Relaxed surfaces of AsTa2W2 (P4mm)

Miller indices refer to the conventional cell with roughly a = 3.3 Å, c = 15.7 Å. A slab's termination, or an adsorbate's site, needn't be the most stable one. Unless it was free, the lattice is the bulk crystal's, which may come from another functional.

A (001) slab (2 As, 4 Ta and 4 W atoms), relaxed in r2SCAN with the first 4 atoms held:
10
Lattice="3.2767 0 0 0 3.2767 0 0 0 28.4829" pbc="T T F"
W 1.638 1.638 11.915
W 0 0 13.447
Ta 1.638 1.638 15.059
W 0 0 16.68
As 0 0 7.458
Ta 1.638 1.638 8.648
Ta 0 0 10.33
W 1.638 1.638 18.184
Ta 0 0 19.794
As 1.638 1.638 21.025

A (110) slab (10 As, 20 Ta and 20 W atoms), relaxed in r2SCAN:
50
Lattice="4.634 0 0 0 15.725 0 0 0 24.168" pbc="T T F"
As 2.317 1.67 6.771
As 0 14.04 6.779
Ta 0 2.528 7.421
Ta 2.317 4.192 7.484
Ta 2.317 13.189 7.467
Ta 0 8.634 7.588
W 0 5.638 7.667
W 2.317 7.119 7.699
W 2.317 10.232 7.694
W 0 11.612 7.655
As 0 1.068 9.577
As 2.317 14.696 9.593
Ta 2.317 2.21 9.664
Ta 0 13.516 9.713
Ta 0 3.943 9.789
W 2.317 11.831 9.815
W 2.317 5.543 9.859
W 0 7.077 9.871
Ta 2.317 8.694 9.88
W 0 10.297 9.875
As 2.317 1.055 12.084
Ta 0 2.144 12.084
Ta 2.317 3.891 12.084
W 0 5.495 12.084
W 2.317 7.056 12.084
Ta 0 8.702 12.084
W 2.317 10.362 12.084
W 0 11.888 12.084
Ta 2.317 13.585 12.084
As 0 14.712 12.084
W 2.317 5.543 14.309
W 0 7.077 14.297
Ta 2.317 8.694 14.288
W 0 10.297 14.293
Ta 0 3.943 14.379
W 2.317 11.831 14.353
Ta 2.317 2.21 14.504
Ta 0 13.516 14.455
As 0 1.068 14.591
As 2.317 14.696 14.575
W 0 5.638 16.501
W 2.317 7.119 16.469
W 2.317 10.232 16.474
W 0 11.612 16.513
Ta 0 8.634 16.58
Ta 0 2.528 16.747
Ta 2.317 4.192 16.684
Ta 2.317 13.189 16.701
As 2.317 1.67 17.397
As 0 14.04 17.389

A (112) slab (10 As, 20 Ta and 20 W atoms), relaxed in r2SCAN with the first 22 atoms held:
50
Lattice="4.634 0 0 0 16.3936 0 0 0 27.6295" pbc="T T F"
W 2.317 6.134 11.368
Ta 0 7.68 11.823
As 0 16.12 11.895
Ta 2.317 0.842 12.224
W 2.317 9.235 12.282
Ta 0 2.499 12.712
W 0 10.67 12.704
W 2.317 4.009 13.157
Ta 2.317 12.265 13.174
As 0 13.411 13.512
W 0 5.479 13.59
Ta 2.317 7.025 14.046
As 2.317 15.465 14.118
Ta 0 0.187 14.446
W 0 8.58 14.504
Ta 2.317 1.844 14.934
W 2.317 10.015 14.927
W 0 3.354 15.38
Ta 0 11.61 15.397
As 2.317 12.756 15.735
W 2.317 4.824 15.813
Ta 0 6.37 16.268
As 0 1.875 6.883
Ta 2.317 2.465 7.796
Ta 0 4.024 8.349
W 2.317 5.376 8.886
W 0 6.802 9.315
As 2.317 0.493 9.499
Ta 2.317 8.302 9.627
Ta 0 1.566 9.906
W 0 9.812 10.191
Ta 2.317 3.17 10.485
W 2.317 11.135 10.578
As 2.317 13.724 10.586
W 0 4.675 10.996
Ta 0 12.722 10.982
W 2.317 7.889 16.639
Ta 2.317 16.116 16.654
As 0 15.127 17.04
W 0 9.34 17.135
Ta 0 1.349 17.189
W 2.317 2.789 17.479
Ta 2.317 10.897 17.649
W 0 4.215 17.894
As 0 11.977 18.135
Ta 2.317 5.656 18.424
W 0 7.231 18.762
W 2.317 8.554 19.139
Ta 0 9.982 19.807
As 2.317 10.505 20.787

A (112) slab (16 As, 32 Ta and 32 W atoms), relaxed in r2SCAN with the first 22 atoms held:
80
Lattice="4.634 0 0 0 16.3936 0 0 0 34.297" pbc="T T F"
Ta 2.317 1.844 14.934
W 2.317 10.015 14.927
W 0 3.354 15.38
Ta 0 11.61 15.397
As 2.317 12.756 15.735
W 2.317 4.824 15.813
Ta 0 6.37 16.268
As 0 14.81 16.34
W 2.317 7.925 16.727
Ta 2.317 15.926 16.669
W 0 9.36 17.149
Ta 0 1.189 17.157
W 2.317 2.699 17.602
Ta 2.317 10.955 17.619
W 0 4.169 18.035
As 0 12.101 17.957
Ta 2.317 5.715 18.491
As 2.317 14.155 18.563
W 0 7.27 18.949
Ta 0 15.271 18.891
Ta 2.317 0.534 19.379
W 2.317 8.705 19.372
As 0 2.025 6.797
Ta 2.317 2.59 7.73
Ta 0 4.109 8.352
W 2.317 5.421 8.965
As 2.317 0.568 9.365
W 0 6.806 9.434
Ta 0 1.64 9.812
Ta 2.317 8.276 9.755
W 0 9.761 10.304
Ta 2.317 3.2 10.466
As 2.317 13.659 10.464
W 2.317 11.089 10.655
Ta 0 12.665 10.907
W 0 4.678 11.045
W 2.317 6.127 11.512
As 0 16.167 11.725
Ta 0 7.644 11.977
Ta 2.317 0.875 12.103
W 2.317 9.165 12.406
Ta 0 2.473 12.684
W 0 10.646 12.768
Ta 2.317 12.305 13.124
W 2.317 3.977 13.19
As 0 13.434 13.381
W 0 5.449 13.66
As 2.317 15.479 14.02
Ta 2.317 7.001 14.125
Ta 0 0.184 14.384
W 0 8.568 14.577
W 0 2.049 19.766
Ta 0 10.305 19.892
W 2.317 3.533 20.179
As 2.317 11.444 20.258
Ta 0 5.087 20.635
As 0 13.485 20.926
W 2.317 6.654 21.116
Ta 2.317 14.579 21.202
W 0 8.081 21.596
Ta 0 16.281 21.566
W 2.317 1.431 21.938
Ta 2.317 9.629 22.155
W 0 2.899 22.336
As 0 10.76 22.53
Ta 2.317 4.426 22.776
W 0 5.932 23.24
Ta 0 14.212 23.416
W 2.317 7.365 23.79
As 2.317 13.22 23.819
Ta 2.317 15.836 23.832
W 0 0.882 24.056
W 2.317 2.3 24.436
Ta 0 8.883 24.4
As 2.317 9.965 24.904
Ta 0 3.707 24.976
W 2.317 5.241 25.331
W 0 6.544 25.775
Ta 2.317 7.921 26.515
As 0 8.412 27.52

A (111) slab (10 As, 20 Ta and 20 W atoms), relaxed in r2SCAN with the first 18 atoms held:
50
Lattice="4.634 0 0 2.317 15.8948 0 0 0 26.049" pbc="T T F"
W 2.317 9.863 11.088
W 4.634 11.342 11.306
Ta 2.317 12.988 11.548
As 4.634 14.169 11.722
As 4.634 0.393 12.034
Ta 2.317 1.544 12.204
Ta 4.634 3.252 12.456
W 2.317 4.811 12.685
W 4.634 6.326 12.909
Ta 2.317 7.921 13.144
W 4.634 9.525 13.38
W 2.317 11.005 13.598
Ta 4.634 12.65 13.84
As 2.317 13.831 14.014
As 2.317 0.056 14.327
Ta 4.634 1.206 14.496
Ta 2.317 2.915 14.748
W 4.634 4.473 14.978
As 4.634 1.821 6.812
Ta 2.317 2.545 7.619
Ta 4.634 4.173 7.941
W 2.317 5.583 8.315
W 4.634 7.046 8.548
Ta 2.317 8.564 8.626
As 2.317 14.08 8.801
W 4.634 10.134 8.956
W 2.317 11.508 9.135
Ta 4.634 13.119 9.305
As 2.317 0.812 9.571
Ta 4.634 1.924 9.813
Ta 2.317 3.612 10.173
W 4.634 5.174 10.478
W 2.317 6.687 10.697
Ta 4.634 8.268 10.922
W 2.317 5.989 15.141
Ta 4.634 7.567 15.349
W 2.317 9.14 15.571
W 4.634 10.641 15.859
Ta 2.317 12.276 16.178
As 4.634 13.41 16.478
Ta 2.317 1.07 16.758
Ta 4.634 2.741 17.053
W 2.317 4.213 17.117
As 4.634 0.125 17.252
W 4.634 5.686 17.308
Ta 2.317 7.175 17.62
W 4.634 8.77 17.733
W 2.317 10.132 17.956
Ta 4.634 11.648 18.398
As 2.317 12.346 19.255

A (310) slab (20 As, 40 Ta and 40 W atoms), relaxed in r2SCAN:
100
Lattice="10.3619 0 0 0 15.725 0 0 0 24.2257" pbc="T T F"
As 1.258 1.868 6.789
As 6.462 13.841 6.762
Ta 0.907 12.874 7.445
Ta 6.117 2.821 7.525
Ta 6.101 11.482 7.519
W 1.078 4.169 7.737
W 6.312 5.525 7.724
Ta 0.99 7.085 7.672
W 1.069 10.037 7.74
W 6.16 8.697 7.755
As 3.06 14.218 7.937
As 8.291 1.529 7.981
Ta 8.27 13.264 8.418
Ta 3.083 2.425 8.46
Ta 8.275 7.1 8.521
Ta 3.075 11.622 8.523
W 8.226 4.096 8.627
W 3.072 5.462 8.627
W 3.045 8.617 8.611
W 8.199 10.136 8.631
As 5.151 1.138 9.291
Ta 5.117 13.46 9.305
As 10.331 14.542 9.262
Ta 10.309 2.279 9.372
W 5.156 3.949 9.618
W 10.33 5.477 9.631
Ta 5.165 7.038 9.625
W 10.326 8.638 9.615
W 5.13 10.164 9.626
Ta 10.332 11.718 9.602
As 2.041 1.037 10.41
As 7.225 14.659 10.38
Ta 7.233 2.174 10.508
Ta 2.046 13.554 10.48
W 2.081 3.882 10.599
W 7.251 5.413 10.636
Ta 2.066 7.032 10.614
W 7.241 8.668 10.614
W 2.067 10.183 10.628
Ta 7.226 11.814 10.559
As 9.321 1.036 11.514
As 4.139 14.658 11.502
Ta 4.146 2.134 11.607
W 9.333 3.848 11.592
W 4.144 5.384 11.638
Ta 9.321 7.04 11.611
W 4.149 8.66 11.623
W 9.326 10.223 11.642
Ta 4.134 11.843 11.574
Ta 9.325 13.592 11.598
Ta 1.035 2.134 12.619
W 6.21 3.848 12.634
W 1.037 5.384 12.588
Ta 6.222 7.04 12.614
W 1.032 8.66 12.603
W 6.217 10.223 12.584
Ta 6.218 13.592 12.628
As 6.222 1.036 12.712
Ta 1.047 11.843 12.652
As 1.042 14.658 12.723
W 3.1 3.882 13.627
W 8.292 5.413 13.59
Ta 3.115 7.032 13.612
W 8.302 8.668 13.612
W 3.114 10.183 13.598
Ta 8.31 2.174 13.717
Ta 8.316 11.814 13.667
Ta 3.135 13.554 13.746
As 3.14 1.037 13.816
As 8.318 14.659 13.845
W 0.025 3.949 14.607
W 5.213 5.477 14.595
Ta 0.016 7.038 14.601
W 5.217 8.638 14.611
W 0.051 10.164 14.6
Ta 5.21 11.718 14.624
As 0.03 1.138 14.935
Ta 5.234 2.279 14.854
Ta 0.064 13.46 14.92
As 5.212 14.542 14.964
W 7.317 4.096 15.599
W 2.109 5.462 15.599
W 2.136 8.617 15.615
W 7.344 10.136 15.594
Ta 7.268 7.1 15.704
Ta 2.106 11.622 15.703
Ta 2.098 2.425 15.766
Ta 7.273 13.264 15.808
As 7.252 1.529 16.245
As 2.121 14.218 16.289
W 4.103 4.169 16.489
W 9.231 5.525 16.501
W 9.383 8.697 16.47
W 4.111 10.037 16.486
Ta 4.191 7.085 16.554
Ta 9.426 2.821 16.701
Ta 9.441 11.482 16.706
Ta 4.274 12.874 16.78
As 3.923 1.868 17.437
As 9.081 13.841 17.463

A (113) slab (10 As, 20 Ta and 20 W atoms), relaxed in r2SCAN with the first 28 atoms held:
50
Lattice="4.634 0 0 2.317 17.1928 0 0 0 28.8683" pbc="T T F"
As 2.317 16.308 11.688
W 2.317 10.798 11.786
W 2.317 5.536 11.994
Ta 2.317 0.178 12.159
Ta 4.634 12.319 12.459
Ta 4.634 7.011 12.646
Ta 4.634 1.758 12.857
As 2.317 13.412 12.942
W 2.317 8.494 13.301
W 2.317 3.198 13.493
As 4.634 15.371 13.808
W 4.634 9.862 13.906
W 4.634 4.599 14.113
Ta 2.317 16.435 14.278
Ta 2.317 11.383 14.578
Ta 2.317 6.074 14.765
Ta 2.317 0.821 14.976
As 4.634 12.475 15.061
W 4.634 7.557 15.42
W 4.634 2.262 15.613
As 2.317 14.434 15.927
W 2.317 8.925 16.025
W 2.317 3.663 16.232
Ta 4.634 15.498 16.397
Ta 4.634 10.446 16.697
Ta 4.634 5.138 16.884
Ta 2.317 17.077 17.095
As 2.317 11.538 17.18
As 4.634 1.928 7.004
Ta 2.317 2.403 7.98
Ta 4.634 3.87 8.736
As 2.317 0.218 9.406
W 2.317 5.154 9.444
Ta 4.634 1.225 9.951
W 4.634 6.518 10.051
Ta 2.317 7.992 10.589
Ta 2.317 2.726 10.731
W 4.634 9.446 11.312
W 4.634 4.152 11.435
W 2.317 6.583 17.448
W 2.317 1.354 17.591
W 4.634 7.958 18.134
W 4.634 2.714 18.188
Ta 2.317 9.422 18.841
Ta 2.317 4.102 18.919
W 4.634 5.628 19.464
As 4.634 10.415 19.476
W 2.317 6.897 20.006
Ta 4.634 8.216 20.869
As 2.317 8.615 21.9

A (212) slab (16 As, 32 Ta and 32 W atoms), relaxed in r2SCAN with the first 32 atoms held:
80
Lattice="7.327 0 0 1.4654 15.9958 0 0 0 27.7613" pbc="T T F"
Ta 7.327 3.56 11.668
Ta 6.594 14.999 11.772
W 4.396 10.112 11.937
W 2.198 5.329 12.083
As 7.327 0.28 12.279
W 6.594 11.753 12.377
W 4.396 6.934 12.53
As 2.198 2.52 12.607
Ta 1.465 13.435 12.808
Ta 6.594 8.661 12.953
Ta 4.396 3.828 13.108
Ta 3.663 15.267 13.212
W 1.465 10.381 13.378
W 6.594 5.598 13.524
As 4.396 0.549 13.72
W 3.663 12.021 13.817
As 6.594 2.789 14.047
W 1.465 7.202 13.97
Ta 5.862 13.704 14.249
Ta 3.663 8.93 14.393
Ta 1.465 4.097 14.549
Ta 8.06 15.535 14.653
W 5.862 10.649 14.818
W 3.663 5.866 14.964
As 1.465 0.817 15.16
W 8.06 12.29 15.258
W 5.862 7.471 15.411
As 3.663 3.057 15.488
Ta 2.931 13.972 15.69
Ta 8.06 9.198 15.834
Ta 5.862 4.365 15.989
Ta 5.129 15.804 16.094
As 3.03 14.744 7.342
Ta 8.01 13.564 7.571
W 8.074 10.836 8.36
Ta 2.896 12.434 8.573
Ta 0.803 7.842 8.84
Ta 5.077 14.21 8.806
As 0.842 2.701 9.033
W 2.858 9.551 9.227
As 7.293 15.506 9.161
W 0.533 5.114 9.414
W 5.054 11.138 9.597
W 2.885 6.454 9.839
Ta 5.133 8.127 10.008
Ta 7.316 12.817 9.999
Ta 2.186 14.667 10.225
Ta 2.898 3.461 10.293
W 7.31 9.798 10.583
As 5.189 2.57 10.708
W 5.103 5.216 10.691
As 4.389 15.944 10.681
W 2.19 11.454 11.028
W 7.302 6.753 11.209
Ta 4.387 13.171 11.356
Ta 2.217 8.399 11.59
W 2.916 10.907 16.183
W 0.73 6.133 16.385
W 5.132 12.517 16.606
W 2.94 7.788 16.745
As 5.822 0.778 17.065
As 0.74 3.396 17.064
Ta 5.14 9.498 17.175
Ta 7.31 14.123 17.151
Ta 2.954 4.681 17.495
Ta 2.264 15.894 17.508
W 7.399 11.171 17.638
W 5.136 6.469 17.766
W 2.248 12.766 17.981
W 7.349 8.054 18.207
Ta 4.529 14.279 18.476
As 5.158 3.812 18.606
Ta 2.25 9.785 18.622
As 2.822 0.76 18.747
W 4.296 11.479 18.843
Ta 7.369 5.177 18.88
W 2.248 6.855 19.046
W 4.476 8.341 19.433
Ta 4.379 5.756 20.168
As 2.038 4.662 20.413

A (211) slab (16 As, 32 Ta and 32 W atoms), relaxed in r2SCAN with the first 32 atoms held:
80
Lattice="7.327 0 0 -2.9308 15.7931 0 0 0 26.8847" pbc="T T F"
W 5.129 4.514 11.255
Ta 0 12.384 11.258
As 5.129 1.669 11.521
W 0 9.29 11.546
W 0 6.071 11.846
Ta 2.198 14.171 11.827
Ta 0 2.926 12.139
W 2.198 10.884 12.134
Ta 2.198 7.753 12.425
As 4.396 15.397 12.449
W 2.198 4.65 12.715
Ta 4.396 12.52 12.717
As 2.198 1.805 12.98
W 4.396 9.426 13.005
W 4.396 6.207 13.305
Ta -0.733 14.307 13.286
Ta 4.396 3.062 13.598
W -0.733 11.02 13.593
Ta -0.733 7.889 13.884
As 1.465 15.533 13.908
W -0.733 4.786 14.174
Ta 1.465 12.656 14.176
As 6.594 1.941 14.439
W 1.465 9.562 14.464
Ta 3.663 14.443 14.745
W 1.465 6.343 14.764
Ta 1.465 3.198 15.057
W 3.663 11.156 15.052
Ta 3.663 8.025 15.344
As -1.465 15.669 15.367
W 3.663 4.922 15.633
Ta -1.465 12.792 15.635
As -1.39 14.35 7.416
Ta 3.6 13.136 7.518
As 3.788 2.217 7.937
W 3.704 10.341 8.048
Ta 3.728 7.329 8.253
Ta -1.504 11.921 8.411
W 3.444 4.572 8.56
W -1.531 8.985 8.8
Ta 0.671 13.661 8.802
W 5.818 5.848 9.128
Ta 5.823 2.841 9.292
W 0.658 10.537 9.308
As 2.878 14.926 9.271
Ta 0.741 7.494 9.444
As 0.771 1.86 9.636
W 0.704 4.521 9.852
Ta 2.922 12.164 9.867
W 2.916 9.109 10.169
Ta -2.213 14 10.257
W 2.903 6.021 10.515
Ta 2.92 2.816 10.597
W 5.126 10.713 10.765
As -0.003 15.206 10.83
Ta 5.148 7.619 11.046
W -1.482 9.692 15.846
As 3.675 2.124 16.041
W 5.872 6.532 16.126
Ta 0.743 14.557 16.322
W 0.737 11.25 16.417
Ta 5.895 3.359 16.596
Ta 0.743 8.194 16.703
W 0.744 5.131 17.017
Ta 2.912 12.82 17.117
W 2.996 9.824 17.318
As 2.922 15.493 17.26
As 0.784 2.406 17.621
W 2.96 6.658 17.606
Ta -2.124 14.515 17.641
W 5.167 11.376 17.802
Ta 2.995 3.724 18.016
Ta 5.171 8.35 18.173
W 5.191 5.395 18.337
Ta 0.135 12.787 18.48
W -0.114 10.001 18.554
W 0.064 6.862 18.856
As -0.119 15.217 18.991
Ta 0.02 4.218 19.341
As 5.018 3.055 19.454

A (212) slab (16 As, 32 Ta and 32 W atoms), relaxed in r2SCAN with the first 30 atoms held:
80
Lattice="7.327 0 0 1.4654 15.9958 0 0 0 26.3207" pbc="T T F"
W 7.327 6.665 11.089
As 5.129 2.252 11.166
Ta 4.396 13.167 11.368
Ta 2.198 8.393 11.512
Ta 7.327 3.56 11.668
Ta 6.594 14.999 11.772
W 4.396 10.112 11.937
W 2.198 5.329 12.083
As 7.327 0.28 12.279
W 6.594 11.753 12.377
W 4.396 6.934 12.53
As 2.198 2.52 12.607
Ta 1.465 13.435 12.808
Ta 6.594 8.661 12.953
Ta 4.396 3.828 13.108
Ta 3.663 15.267 13.212
W 1.465 10.381 13.378
W 6.594 5.598 13.524
As 4.396 0.549 13.72
W 3.663 12.021 13.817
As 6.594 2.789 14.047
W 1.465 7.202 13.97
Ta 5.862 13.704 14.249
Ta 3.663 8.93 14.393
Ta 1.465 4.097 14.549
Ta 8.06 15.535 14.653
W 5.862 10.649 14.818
W 3.663 5.866 14.964
As 1.465 0.817 15.16
W 8.06 12.29 15.258
As 2.992 14.774 7.39
As 3.804 2.354 7.564
Ta 7.972 13.613 7.552
W 5.908 9.354 7.916
W 3.647 4.779 8.007
W 7.967 10.821 8.281
W 5.757 6.211 8.438
Ta 2.848 12.431 8.545
Ta 7.998 7.856 8.682
Ta 5.067 14.232 8.82
Ta 5.8 3.229 8.854
As 0.773 2.301 9.228
W 2.883 9.532 9.156
As 7.275 15.545 9.167
W 0.683 4.943 9.274
W 5.125 11.193 9.553
W 2.895 6.487 9.758
Ta 7.319 12.852 9.991
Ta 2.924 3.317 10.118
Ta 5.13 8.174 10.138
Ta 2.18 14.689 10.222
W 7.319 9.821 10.588
W 5.106 5.095 10.692
As 4.385 15.948 10.688
W 2.189 11.455 10.994
W 5.864 7.513 15.327
As 3.684 3.102 15.613
Ta 2.954 13.952 15.654
Ta 8.065 9.222 15.751
Ta 5.89 4.396 16.067
W 2.931 10.879 16.202
Ta 5.132 15.783 16.237
W 0.741 6.194 16.34
W 5.168 12.47 16.591
W 2.916 7.768 16.791
As 5.849 0.812 17.091
As 0.794 3.525 17.15
Ta 7.288 14.144 17.15
Ta 5.112 9.538 17.265
Ta 3.003 4.864 17.425
Ta 2.285 15.856 17.506
W 7.431 11.193 17.567
W 5.235 6.592 17.656
W 2.267 12.747 17.898
W 7.358 8.13 18.044
Ta 4.487 14.195 18.446
Ta 2.179 9.754 18.471
Ta 7.354 5.451 18.738
As 2.782 0.657 18.847
As 5.031 4.325 18.911

A (210) slab (16 As, 32 Ta and 32 W atoms), relaxed in r2SCAN with the first 30 atoms held:
80
Lattice="7.327 0 0 0 15.725 0 0 0 25.8905" pbc="T T F"
As 3.663 1.062 11.113
W 3.663 3.919 11.113
Ta 3.663 7.035 11.113
W 3.663 10.18 11.113
Ta 3.663 13.482 11.113
Ta 5.862 2.256 11.846
W 5.862 5.414 11.846
W 5.862 8.648 11.846
Ta 5.862 11.755 11.846
As 5.862 14.644 11.846
As 0.733 1.062 12.579
W 0.733 3.919 12.579
Ta 0.733 7.035 12.579
W 0.733 10.18 12.579
Ta 0.733 13.482 12.579
Ta 2.931 2.256 13.312
W 2.931 5.414 13.312
W 2.931 8.648 13.312
Ta 2.931 11.755 13.312
As 2.931 14.644 13.312
As 5.129 1.062 14.044
W 5.129 3.919 14.044
Ta 5.129 7.035 14.044
W 5.129 10.18 14.044
Ta 5.129 13.482 14.044
Ta 0 2.256 14.777
W 0 5.414 14.777
W 0 8.648 14.777
Ta 0 11.755 14.777
As 0 14.644 14.777
As 0.121 13.794 6.748
Ta 7.296 2.825 7.514
Ta 7.169 11.452 7.535
As 2.289 1.643 7.554
W 7.293 5.517 7.73
W 0.099 8.687 7.738
Ta 2.116 13.201 8.175
Ta 2.157 7.076 8.265
W 2.136 4.107 8.385
W 2.146 10.119 8.365
As 4.38 14.231 8.475
Ta 4.311 2.447 8.913
Ta 4.405 11.61 8.908
W 4.362 5.451 8.993
W 4.33 8.62 8.98
As 6.536 1.193 9.398
Ta 6.554 13.415 9.508
W 6.58 3.979 9.719
Ta 6.584 7.06 9.742
W 6.584 10.128 9.752
As 1.443 14.613 10.236
Ta 1.447 2.217 10.309
Ta 1.441 11.749 10.406
W 1.454 5.457 10.473
W 1.479 8.637 10.462
Ta 2.184 7.045 15.426
W 2.201 10.153 15.423
W 2.224 3.937 15.476
As 2.215 1.071 15.63
Ta 2.202 13.512 15.608
W 4.43 5.507 16.1
W 4.412 8.615 16.166
Ta 4.411 11.686 16.179
Ta 4.428 2.324 16.337
As 4.449 14.5 16.492
W 6.631 4.086 16.904
W 6.673 10.117 16.885
Ta 6.593 7.08 17.033
Ta 6.678 13.322 17.032
As 6.57 1.477 17.397
W 1.524 5.474 17.489
W 1.533 8.622 17.541
Ta 1.505 11.598 17.644
Ta 1.504 2.503 17.653
W 3.885 4.263 18.192
Ta 3.626 7.026 18.235
W 3.595 10.049 18.156
As 1.414 14.135 18.349
Ta 3.736 12.899 18.409
As 3.524 2.009 19.086
